Relaxed structures: Immm V3B4(001) on Fm-3m MgO(100)

5 cells of V3B4(001) on 5 of MgO(100), with [1-20] along [01-3]; the film is strained by −0.3% and −2.1% in the plane and +0.6% along its normal. The learned potential PET-MAD placed the film on the substrate, for up to three pairs of terminations. DFT then relaxed up to 6 Å on each side of the interface, with the rest of the substrate held and the rest of the film rigid, and the same atoms of each slab alone.

The interface (40 B, 45 Mg, 45 O and 30 V atoms), relaxed in r2SCAN+rVV10:
160
Lattice="2.9591 5.9181 0 -5.9181 2.9591 0 0 0 44.8" pbc="T T F"
O -1.482 1.479 7.085
Mg -2.962 2.959 7.101
Mg -0.003 2.959 7.101
O -4.441 4.438 7.085
O -1.482 4.438 7.085
O 1.477 4.438 7.085
Mg -2.962 5.918 7.101
Mg -0.003 5.918 7.101
Mg 2.956 5.918 7.101
O -1.482 7.397 7.085
Mg -1.482 1.479 9.189
O -2.962 2.958 9.208
O -0.003 2.959 9.208
Mg -4.441 4.439 9.189
Mg -1.482 4.439 9.189
Mg 1.477 4.439 9.189
O -2.962 5.918 9.208
O -0.003 5.918 9.208
O 2.956 5.918 9.208
Mg -1.482 7.397 9.189
O -1.481 1.479 11.301
Mg -2.961 2.959 11.284
Mg -0.002 2.959 11.284
O -4.44 4.438 11.301
O -1.481 4.438 11.301
O 1.478 4.438 11.301
Mg -2.961 5.918 11.284
Mg -0.002 5.918 11.284
Mg 2.957 5.918 11.284
O -1.481 7.397 11.301
O 0 0 13.384
Mg -1.48 1.48 13.384
O -2.959 2.959 13.384
O 0 2.959 13.384
Mg -4.439 4.439 13.384
Mg -1.48 4.439 13.384
Mg 1.48 4.439 13.384
O -2.959 5.918 13.384
O 0 5.918 13.384
Mg -1.48 7.398 13.384
Mg 0 0 15.476
O -1.48 1.48 15.476
Mg -2.959 2.959 15.476
Mg 0 2.959 15.476
O -4.439 4.439 15.476
O -1.48 4.439 15.476
O 1.48 4.439 15.476
Mg -2.959 5.918 15.476
Mg 0 5.918 15.476
O -1.48 7.398 15.476
O 0 0 17.569
Mg -1.48 1.48 17.569
O -2.959 2.959 17.569
O 0 2.959 17.569
Mg -4.439 4.439 17.569
Mg -1.48 4.439 17.569
Mg 1.48 4.439 17.569
O -2.959 5.918 17.569
O 0 5.918 17.569
Mg -1.48 7.398 17.569
O -1.479 1.48 19.671
Mg -2.956 2.961 19.666
Mg 0.001 2.958 19.67
O -4.44 4.439 19.666
O -1.477 4.436 19.668
O 1.484 4.433 19.668
Mg -2.958 5.915 19.669
Mg 0.002 5.912 19.665
O -1.478 7.394 19.672
Mg -2.958 8.876 19.667
Mg -1.498 1.474 21.773
O -5.915 2.96 21.761
O -2.95 2.985 21.757
O 0.017 2.957 21.793
Mg -4.437 4.421 21.757
Mg -1.474 4.438 21.776
Mg 1.486 4.449 21.766
O -2.974 5.904 21.786
O 0.002 5.886 21.75
Mg -1.46 7.39 21.767
O -1.532 1.488 23.819
O -1.44 7.37 23.786
Mg 0.022 2.902 23.858
Mg -2.938 2.974 23.882
O -4.45 4.39 23.949
O 1.51 4.479 23.935
Mg -0.009 5.895 23.89
Mg -2.986 5.955 23.86
Mg -2.943 8.867 23.858
O -1.46 4.438 23.986
V -4.626 3.997 26.236
V -2.82 1.514 26.349
V 1.858 4.99 26.278
V -2.169 5.604 26.431
V -0.568 3.382 26.457
B -0.772 1.234 26.947
B -1.955 7.743 26.938
B -2.609 3.583 26.978
B -0.136 5.392 26.982
B -4.334 5.965 26.979
B -5.804 3.007 27.839
B -1.679 2.405 27.912
B 0.717 4.194 27.907
B -3.455 4.782 27.893
B -1.061 6.571 27.908
V 0.407 2.122 28.78
V -3.748 2.712 28.766
V -1.37 4.487 28.801
V 1.009 6.264 28.773
V -3.144 6.852 28.779
B -1.67 2.411 29.645
B -5.806 3.008 29.621
B 0.709 4.194 29.645
B -3.446 4.78 29.64
B -1.068 6.563 29.643
B -0.775 1.227 30.569
B -2.557 3.598 30.575
B -0.182 5.378 30.576
B -4.327 5.966 30.575
B -1.962 7.747 30.568
V -2.848 1.528 31.258
V -0.481 3.303 31.258
V -4.624 3.895 31.258
V 1.886 5.079 31.258
V -2.256 5.671 31.258
V -0.778 1.232 32.894
V -2.554 3.599 32.894
V -0.186 5.375 32.894
V -4.329 5.966 32.894
V -1.962 7.742 32.894
B -2.849 1.527 33.58
B -0.482 3.302 33.58
B -4.625 3.894 33.58
B 1.885 5.078 33.58
B -2.257 5.67 33.58
B 0.406 2.119 34.513
B -3.737 2.711 34.513
B -1.37 4.486 34.513
B 0.997 6.261 34.513
B -3.145 6.853 34.513
V -1.665 2.415 35.346
V -5.808 3.006 35.346
V 0.702 4.19 35.346
V -3.441 4.782 35.346
V -1.073 6.557 35.346
B 0.405 2.119 36.246
B -3.738 2.71 36.246
B -1.37 4.486 36.246
B 0.997 6.261 36.246
B -3.146 6.853 36.246
B -2.85 1.524 37.213
B -0.483 3.3 37.213
B -4.625 3.891 37.213
B 1.884 5.075 37.213
B -2.258 5.667 37.213
V -0.779 1.23 37.75
V -2.554 3.598 37.75
V -0.187 5.373 37.75
V -4.33 5.965 37.75
V -1.963 7.74 37.75

The strained slab of Immm V3B4(001) alone (40 B and 30 V atoms), relaxed in r2SCAN+rVV10:
70
Lattice="2.9591 5.9181 0 -5.9181 2.9591 0 0 0 25.6" pbc="T T F"
V -2.837 1.513 7.083
V -0.47 3.288 7.083
V -4.613 3.88 7.083
V 1.897 5.064 7.083
V -2.246 5.655 7.083
B -0.766 1.216 7.682
B -2.542 3.584 7.682
B -0.174 5.359 7.682
B -4.317 5.951 7.682
B -1.95 7.726 7.682
B -1.654 2.4 8.611
B -5.796 2.992 8.611
B 0.714 4.176 8.611
B -3.429 4.768 8.611
B -1.062 6.543 8.611
V 0.418 2.104 9.506
V -3.725 2.696 9.506
V -1.358 4.472 9.506
V 1.01 6.247 9.506
V -3.133 6.839 9.506
B -1.654 2.4 10.359
B -5.796 2.992 10.359
B 0.714 4.176 10.359
B -3.429 4.768 10.359
B -1.062 6.543 10.359
B -0.766 1.217 11.293
B -2.542 3.584 11.293
B -0.174 5.359 11.293
B -4.317 5.951 11.293
B -1.95 7.727 11.293
V -2.837 1.513 11.979
V -0.47 3.288 11.979
V -4.613 3.88 11.979
V 1.897 5.064 11.979
V -2.245 5.655 11.979
V -0.767 1.216 13.616
V -2.543 3.584 13.616
V -0.175 5.359 13.616
V -4.318 5.951 13.616
V -1.951 7.727 13.616
B -2.838 1.512 14.302
B -0.471 3.287 14.302
B -4.614 3.879 14.302
B 1.896 5.062 14.302
B -2.246 5.654 14.302
B 0.417 2.103 15.235
B -3.726 2.695 15.235
B -1.359 4.471 15.235
B 1.008 6.246 15.235
B -3.134 6.838 15.235
V -1.654 2.399 16.068
V -5.797 2.991 16.068
V 0.713 4.175 16.068
V -3.43 4.767 16.068
V -1.062 6.542 16.068
B 0.416 2.103 16.968
B -3.727 2.695 16.968
B -1.359 4.47 16.968
B 1.008 6.246 16.968
B -3.135 6.838 16.968
B -2.839 1.509 17.935
B -0.472 3.284 17.935
B -4.614 3.876 17.935
B 1.895 5.06 17.935
B -2.247 5.651 17.935
V -0.768 1.215 18.472
V -2.543 3.583 18.472
V -0.176 5.358 18.472
V -4.319 5.95 18.472
V -1.952 7.725 18.472
